Relaxed point defects in ScClH2 (P-3m1)

Each is one defect in a periodic cell, named by the atoms that it adds and removes. Nearby atoms may have rearranged, and its site needn't be the most stable one. Unless it was free, the lattice is the bulk crystal's, which may come from another functional.

One Sc vacancy (Cl18H36Sc17), relaxed in r2SCAN:
71
Lattice="10.2644 0 0 -5.1322 8.8893 0 20.5289 11.8524 9.7713" pbc="T T T"
H 1.869 0.81 0.489
H 8.424 0.832 0.485
H 5.099 0.945 0.539
H 6.744 3.956 0.544
H 0.004 4.176 0.486
H -1.704 6.917 0.539
H 1.673 6.907 0.546
H 3.347 3.878 0.556
H 5.122 7.284 0.554
H 1.442 2.789 0.968
H 8.503 2.981 1.196
H 3.418 5.911 1.244
H 6.805 5.908 1.249
H 5.117 2.903 1.308
H 10.239 5.962 1.285
H 8.606 8.831 1.287
H 1.65 8.863 1.267
Sc 3.441 1.862 1.531
Sc 6.933 1.95 1.52
Sc 5.119 4.862 1.542
Sc 8.575 4.858 1.522
Sc 1.627 4.966 1.525
Sc -0.004 7.882 1.527
Sc 3.33 7.911 1.511
Sc 6.93 7.872 1.52
H 11.583 2.717 1.726
Cl 3.421 9.786 3.146
Cl 6.828 3.925 3.227
Cl 13.619 3.895 3.193
Cl 10.266 4.033 3.214
Cl 5.117 6.924 3.167
Cl 8.548 6.877 3.218
Cl 11.968 6.895 3.21
Cl 6.895 9.767 3.172
Cl 10.271 9.843 3.225
Cl 20.522 13.814 6.526
Cl 15.38 10.859 6.555
Cl 18.815 10.865 6.566
Cl 22.213 10.858 6.566
Cl 13.666 13.831 6.576
Cl 17.09 13.828 6.566
Cl 11.96 16.771 6.571
Cl 15.379 16.787 6.587
Cl 18.798 16.78 6.56
Sc 18.823 12.85 8.283
Sc 22.21 12.834 8.277
Sc 25.649 12.834 8.262
Sc 17.093 15.795 8.277
Sc 20.504 15.773 8.274
Sc 23.93 15.8 8.283
Sc 15.377 18.783 8.292
Sc 18.8 18.754 8.257
Sc 22.224 18.763 8.252
H 17.09 11.846 8.509
H 23.943 11.841 8.513
H 15.377 14.817 8.53
H 18.799 14.811 8.516
H 13.666 17.777 8.503
H 17.085 17.772 8.512
H 20.514 17.771 8.517
H 20.516 11.84 8.573
H 22.231 14.811 8.579
H 20.526 13.824 9.143
H 23.964 13.807 9.235
H 27.339 13.824 9.22
H 18.774 16.791 9.218
H 22.257 16.814 9.231
H 17.145 19.7 9.215
H 20.521 19.745 9.221
H 23.883 19.695 9.213
H 25.613 16.834 9.271
